Relaxed structures: amorphous Fe57B35Cu8

A learned potential made each cell by melting and quenching, and DFT then relaxed it at 0 K.

A cell of the glass, with its volume free (B34Cu8Fe56), relaxed in r2SCAN:
98
Lattice="9.7992 0 0 0 9.7992 0 0 0 9.7992" pbc="T T T"
Fe 2.63 5.284 0.081
Fe 7.266 0.964 0.194
Fe 0.962 7.261 0.325
B 1.128 1.215 0.742
Cu 8.51 3.247 0.664
Fe 4.446 0.128 0.842
B 9.208 1.02 0.887
Fe 5.717 2.698 0.863
B 3.652 6.771 1.092
Fe 7.952 8.335 1.116
Fe 1.354 3.319 1.192
B 3.45 3.329 1.186
B 0.846 5.291 1.291
Fe 7.242 5.518 1.305
Fe 5.49 7.511 1.422
Fe 4.747 4.94 1.595
B 6.268 9.384 1.672
Fe 0.564 9.237 1.785
Fe 9.336 6.598 2.151
Fe 2.974 8.511 2.192
Fe 2.734 1.356 2.394
Fe 2.286 6.006 2.385
Fe 7.918 0.553 2.546
B 4.546 2.957 2.558
Fe 5.533 1.21 2.72
Fe 0.236 1.652 2.768
Cu 7.457 3.055 2.783
B 6.079 5.934 2.888
B 8.916 8.494 2.943
B 4.963 8.93 2.992
Fe 0.419 4.519 3.207
Fe 6.974 7.838 3.34
Fe 3.052 3.994 3.356
Fe 4.272 6.786 3.512
B 1.552 9.721 3.549
Fe 1.193 7.637 3.726
B 1.497 2.834 3.795
Fe 7.897 5.362 3.826
Fe 5.464 4.244 4.06
B 8.936 7.203 4.102
B 5.312 0.142 4.411
Fe 3.982 2.046 4.564
Fe 3.313 9.209 4.632
Fe 8.901 0.055 4.685
Fe 9.242 2.973 4.732
B 6.256 6.271 4.662
Fe 6.764 1.605 4.763
B 7.251 3.548 4.815
Fe 2.44 5.696 4.915
Fe 1.357 1.295 5.129
B 1.255 9.076 5.227
Fe 5.382 8.04 5.264
B 6.801 9.508 5.347
Fe 9.74 5.7 5.381
B 3.755 4.034 5.499
B 0.001 7.856 5.505
B 3.562 7.262 5.565
Fe 1.666 3.674 5.711
Fe 7.795 7.627 5.729
Fe 4.91 5.722 6.043
B 7.79 2.709 6.294
Fe 5.573 3.153 6.346
Fe 7.377 4.975 6.258
Fe 1.745 7.425 6.44
Fe 4.931 0.433 6.505
B 9.286 1.714 6.499
B 6.388 8.796 6.894
Fe 9.796 9.45 6.917
Cu 3.294 2.302 6.98
B 1.119 1.98 7.051
B 1.119 5.355 7.079
Cu 2.435 0.014 7.161
Fe 7.471 0.769 7.24
Fe 9.376 3.901 7.178
Fe 3.137 5.32 7.378
Fe 6.428 6.891 7.52
Cu 4.073 7.919 7.534
Fe 9.32 6.854 7.603
B 7.89 8.526 7.718
B 5.829 4.825 7.796
Cu 7.205 3.02 8.343
B 1.671 6.493 8.348
B 1.186 8.209 8.26
Cu 1.721 3.473 8.364
Fe 5.288 1.534 8.529
B 3.956 0.018 8.598
Fe 9.642 1.739 8.716
Fe 7.67 5.332 8.76
Cu 4.282 3.744 8.859
Fe 6.015 8.902 9.021
Fe 9.219 9.11 9.161
Fe 0.115 5.029 9.27
Fe 5.012 6.168 9.286
Fe 2.953 1.773 9.582
B 6.091 4.41 9.649
B 6.918 7.103 9.609
Fe 2.212 9.336 9.736
B 8.685 6.779 9.795

A cell of the glass, with its volume free (B36Cu8Fe58), relaxed in r2SCAN:
102
Lattice="9.8992 0 0 0 9.8992 0 0 0 9.8992" pbc="T T T"
Fe 9.387 8.976 0.144
Fe 4.169 0.082 0.185
B 0.618 7.047 0.153
Fe 1.815 4.157 0.285
B 0.026 5.398 0.262
B 7.89 2.872 0.446
Fe 6.001 2.005 0.474
Fe 7.069 5.056 0.46
Fe 1.998 8.603 0.531
B 7.609 7.665 0.71
B 2.122 0.827 0.894
Fe 6.654 9.583 0.866
B 5.16 5.806 1.115
Fe 3.666 2.226 1.161
B 3.502 5.214 1.315
Cu 8.582 1.194 1.578
Fe 9.303 3.992 1.564
Fe 3.81 7.425 1.593
Fe 8.958 6.458 1.728
B 0.508 7.984 1.792
B 5.181 0.805 1.897
B 1.169 3.066 1.886
Fe 1.619 6.168 1.927
Cu 5.215 3.844 1.954
B 5.091 8.969 2.105
Fe 6.337 7.374 2.32
Fe 8.514 8.706 2.356
Fe 0.81 0.043 2.496
Fe 3.299 0.016 2.547
B 2.111 1.769 2.5
Cu 7.315 2.907 2.513
B 2.133 8.162 2.702
Fe 2.814 3.921 2.81
Cu 7.004 5.168 2.91
B 0.855 4.377 3.136
Fe 4.461 5.699 3.228
Fe 6.695 9.886 3.25
B 8.794 0.551 3.461
Fe 0.267 2.266 3.535
B 0.134 5.843 3.578
Fe 5.418 1.85 3.674
Fe 0.406 7.865 3.945
Fe 4.518 8.045 4.008
B 1.941 1.069 4.073
Fe 8.213 6.855 4.081
Fe 8.823 4.223 4.182
Fe 2.404 6.419 4.245
B 6.145 6.509 4.288
B 8.436 9.022 4.45
Fe 5.589 4.002 4.629
Fe 7.821 1.948 4.664
Cu 3.444 2.456 4.728
Fe 2.354 9.092 4.675
B 3.55 4.641 4.899
Fe 0.124 0.371 5.056
B 6.234 0.539 5.136
Cu 1.551 3.959 5.102
Fe 6.604 8.376 5.193
Fe 0.14 5.944 5.797
B 3.394 7.657 5.798
Fe 4.903 6.031 5.885
B 1.531 7.577 5.944
Fe 7.412 5.874 6.021
Cu 4.472 9.665 6.013
B 9.51 2.01 6.1
Fe 9.115 8.153 6.207
Fe 1.982 1.388 6.253
Fe 5.682 2.071 6.303
Fe 8.127 3.579 6.45
B 1.238 9.207 6.428
Fe 7.755 0.492 6.623
B 6.125 4.174 6.571
Fe 2.506 5.814 6.625
Fe 3.919 3.6 6.897
B 3.932 1.345 7.345
B 9.011 5.208 7.324
Fe 0.819 3.375 7.409
Fe 6.826 7.841 7.393
Fe 4.399 7.541 7.612
Fe 0.202 0.545 7.721
B 8.884 2.225 7.78
B 4.07 5.487 7.916
B 8.65 8.921 8.042
Fe 2.805 9.521 7.952
Fe 0.855 8.016 8.117
Fe 5.77 0.159 8.238
Cu 6.138 5.518 8.152
B 2.595 4.448 8.267
Fe 0.816 5.641 8.329
Fe 6.719 2.974 8.36
B 4.689 2.116 8.709
Fe 2.51 2.099 8.799
Fe 8.519 6.765 8.866
Fe 8.834 4.068 8.958
Fe 7.972 0.976 9.128
B 7.398 8.685 9.167
B 1.321 0.272 9.372
Fe 2.852 6.313 9.431
B 3.67 8.162 9.372
Fe 4.378 4.104 9.489
Fe 5.66 7.503 9.74
Fe 0.228 2.071 9.783

A cell of the glass, with its volume free (B34Cu8Fe56), relaxed in r2SCAN:
98
Lattice="9.7558 0 0 0 9.7558 0 0 0 9.7558" pbc="T T T"
Cu 5.398 8.957 0.009
B 5.405 4.901 0.054
Fe 8.099 9.517 0.16
Fe 8.647 2.621 0.5
Fe 0.614 4.466 0.479
Fe 7.621 4.894 0.555
Fe 3.124 0.486 0.925
B 1.204 1.505 1.01
Fe 6.317 1.797 1.068
Fe 3.507 5.402 1.162
Fe 1.25 6.766 1.152
B 9.369 0.837 1.376
Fe 5.944 6.51 1.374
B 7.167 8.138 1.479
B 1.979 8.624 1.618
B 6.722 0.034 1.814
Fe 2.672 2.855 1.809
B 5.005 0.195 1.87
Fe 5.314 3.899 1.894
Fe 8.632 6.74 1.85
Fe 3.873 7.787 1.925
B 7.317 3.455 2.019
B 4.449 1.846 2.1
B 6.945 5.16 2.54
Fe 0.386 2.658 2.575
B 0.354 8.013 2.636
Fe 8.476 9.163 2.671
Fe 1.057 0.347 2.777
Fe 8.051 1.76 2.86
Cu 1.608 4.79 2.895
Fe 8.856 4.534 2.975
B 3.589 4.592 2.991
Fe 5.896 8.454 3.183
Fe 3.517 0.274 3.404
Fe 5.802 1.202 3.643
Fe 5.165 5.772 3.621
Fe 2.046 8.113 3.673
Fe 4.211 2.988 3.926
Fe 7.44 6.746 3.991
B 4.082 7.855 4.017
Cu 0.33 6.381 4.073
Fe 6.762 3.834 4.16
B 7.637 0.236 4.294
Fe 1.884 2.258 4.449
B 8.831 3.101 4.566
B 0.527 4.195 4.647
Fe 2.987 6.115 4.558
B 1.754 0.107 4.75
Fe 9.532 1.112 4.857
B 7.443 1.902 4.894
Fe 9.116 8.508 4.856
B 4.968 9.243 4.858
B 6.71 8.698 5.097
B 5.738 2.412 5.359
Fe 8.486 5.019 5.531
B 6.508 5.577 5.472
Fe 3.778 1.271 5.589
Fe 2.499 4.131 5.732
Fe 5.147 7.145 5.728
Fe 3.233 8.725 5.81
Fe 4.864 4.404 5.855
Cu 1.248 7.569 6.008
B 0.729 5.34 6.262
Fe 7.757 0.326 6.378
Fe 0.268 2.999 6.464
B 9.321 6.658 6.527
Fe 7.427 7.31 6.545
Fe 1.322 0.564 6.722
Cu 7.395 2.99 6.691
Fe 5.496 9.398 6.829
B 2.398 2.416 6.915
Fe 3.1 6.311 7.08
Cu 5.004 2.27 7.3
Fe 6.29 5.478 7.646
B 4.064 8.182 7.705
B 2.145 8.515 7.656
Fe 9.225 8.588 7.652
Fe 1.572 4.358 7.938
B 5.804 7.671 7.875
Fe 8.815 5.024 7.956
B 7.095 8.879 8.062
Fe 3.384 0.509 8.176
Cu 9.157 1.332 8.157
Fe 3.97 4.305 8.191
Fe 0.854 6.743 8.342
Fe 6.7 1.121 8.527
B 9.673 3.266 8.55
Fe 1.715 2.199 8.928
Cu 6.469 3.426 8.893
Fe 4.63 6.597 9.066
B 2.486 5.731 9.194
Fe 7.394 7.193 9.223
Fe 2.844 7.951 9.498
Fe 0.958 9.462 9.511
Fe 4.279 2.469 9.73
B 2.607 3.927 9.734
B 9.207 6.127 9.748
B 9.398 7.846 9.726

A cell of the glass, with its volume free (B36Cu8Fe58), relaxed in r2SCAN:
102
Lattice="9.894 0 0 0 9.894 0 0 0 9.894" pbc="T T T"
B 5.183 0.118 0.064
B 2.345 1.601 0.159
B 2.619 7.187 0.152
Fe 7.036 8.861 0.224
Fe 2.128 9.368 0.235
B 8.7 7.611 0.278
Fe 4.928 2.288 0.362
B 8.088 0.919 0.489
Cu 1.994 5.117 0.51
Fe 6.932 6.291 0.596
B 7.97 4.322 0.691
Fe 4.453 8.179 0.746
B 4.013 4.086 0.799
Fe 0.186 1.362 0.965
B 6.361 0.696 1.244
Cu 9.713 6.035 1.158
Fe 7.341 2.558 1.383
Fe 0.046 3.725 1.569
Fe 5.821 4.478 1.585
Fe 0.35 8.439 1.594
Fe 2.403 3.011 1.694
Fe 4.147 0.525 1.877
B 2.067 0.979 1.87
Cu 2.39 7.096 2.21
Fe 8.081 7.448 2.316
Fe 8.203 0.041 2.374
B 2.358 9.299 2.454
B 1.542 5.033 2.553
Fe 5.976 8.601 2.618
Fe 7.926 4.837 2.661
Cu 3.598 5.035 2.654
B 6.34 6.303 2.674
Cu 4.575 2.806 2.809
B 1.016 2.11 2.882
B 3.866 8.66 2.978
Fe 0.565 0.219 3.193
B 6.747 3.215 3.213
Fe 6.435 1.196 3.396
Fe 8.869 2.513 3.403
Fe 0.093 6.091 3.504
Fe 4.677 6.983 3.833
Fe 2.792 1.252 4.018
Fe 1.141 3.735 4.084
Fe 5.732 4.754 4.123
Fe 9.023 8.393 4.274
B 6.998 9.378 4.337
Fe 2.167 8.42 4.382
B 8.937 4.382 4.473
Fe 7.654 6.296 4.503
B 0.644 1.691 4.652
Fe 2.348 6.007 4.69
Fe 4.773 9.593 4.679
Fe 8.544 0.729 5.008
Cu 5.071 2.235 5.01
Fe 3.422 3.837 4.951
B 0.678 9.752 5.101
B 0.566 7.314 5.174
Fe 7.347 3.052 5.278
B 4.356 5.598 5.502
B 5.942 6.237 5.612
Fe 0.07 5.469 5.779
B 1.664 4.363 6.017
Fe 6.896 8.15 6.021
B 3.806 1.113 6.104
Fe 9.687 3.075 6.123
B 8.793 7.172 6.11
Fe 4.066 7.599 6.053
Fe 6.342 0.668 6.304
B 0.438 1.061 6.337
Fe 2.151 2.389 6.412
Fe 2.281 9.67 6.483
Fe 5.56 4.12 6.592
Fe 7.741 5.251 6.73
B 4.335 9.509 6.783
B 4.062 2.73 6.948
Fe 1.658 7.115 6.889
Fe 9.658 8.943 6.853
Fe 3.229 5.069 7.164
Fe 8.505 1.346 7.333
B 6.991 2.771 7.423
B 9.581 6.42 7.512
Fe 5.531 6.321 7.611
B 7.587 9.478 7.803
Fe 0.942 4.465 8.035
B 5.292 2.63 8.144
Fe 7.889 7.479 8.224
Fe 5.625 8.947 8.173
B 1.396 9.053 8.217
Fe 1.023 1.328 8.325
Fe 3.371 8.038 8.296
Fe 3.749 0.861 8.45
B 2.378 6.121 8.66
Fe 6.682 1.234 8.92
Fe 3.15 3.314 8.923
Cu 6.522 4.163 9.007
Cu 8.756 5.312 9.015
Fe 0.678 7.338 9.107
Fe 8.929 2.804 9.237
B 5.761 7.343 9.307
Fe 9.3 9.524 9.314
Fe 4.299 5.8 9.597
B 1.174 3.003 9.728
